Crystal record: BaInN (P4/nmm)

BaInN was built from SrGaN (P4/nmm; itself a constructed crystal) by replacing Ga by In, then replacing Sr by Ba.

The geometry is from r2SCAN (our DFT code, 500 eV cutoff) under symmetry constraints. Values from the hybrid HSE06 (our DFT code), PBEsol (our DFT code) and the machine-learned potential PET-MAD-S 1.6 follow a separate relaxation.

Computing times, on virtual CPUs of a shared AMD EPYC server
Method | k-points | One run
r2SCAN (our DFT code) | 10×10×5 | 53 s on 1 CPU
r2SCAN (VASP) | 10×10×5 | not given
PBEsol (our DFT code) | 10×10×5 | 39 s on 1 CPU
r2SCAN+rVV10 (our DFT code) | 10×10×5 | 33 s on 1 CPU
TM (VASP) | 10×10×5 | not given
HSE06 (our DFT code) | 8×8×4 | 46 s on 4 CPUs
PET-MAD-S 1.6 | n/a | under 1 s on 1 CPU
One run is the wall time to compute the 6-atom cell from scratch, at fixed geometry with those k-points, plus any analysis of its bands, orbitals and charges, which differs between methods.

HSE06 tends to make a metal's bands too wide and its moments too large, so a GGA is often nearer to measurement. The density of states is a broadened average over interpolated bands, and can be 20% or more from the value at the Fermi level itself.

Property | r2SCAN | HSE06 | PBEsol | PET-MAD-S 1.6
Formation energy (eV/atom) | −0.510 | −0.332 | −0.427 | −0.553
Volume per atom (Å³) | 23.97 | 23.91 | 23.06 | 23.88
Bulk modulus (GPa) | n/a | 51 | 54 | 52
Density of states at E_F (states/eV per atom) | 0.25 | 0.20 | 0.29 | n/a
Shear modulus (GPa) | n/a | 25 | 26 | 25
Debye temperature from elasticity (K) | n/a | 233 | 236 | 234
Highest phonon at Γ (cm⁻¹) | 573 | 595 | 556 | 576

It has no band gap in r2SCAN, and the states at the Fermi level are mainly N p and In p. It has none in HSE06 either.

At 0 K, r2SCAN finds no imaginary vibration at the zone centre.

Tetragonal, P4/nmm (No. 129, origin choice 1), with a = 4.103 Å, c = 8.540 Å
N 2c (0, 1/2, 0.176)
In 2c (0, 1/2, 0.419)
Ba 2c (1/2, 0, 0.148)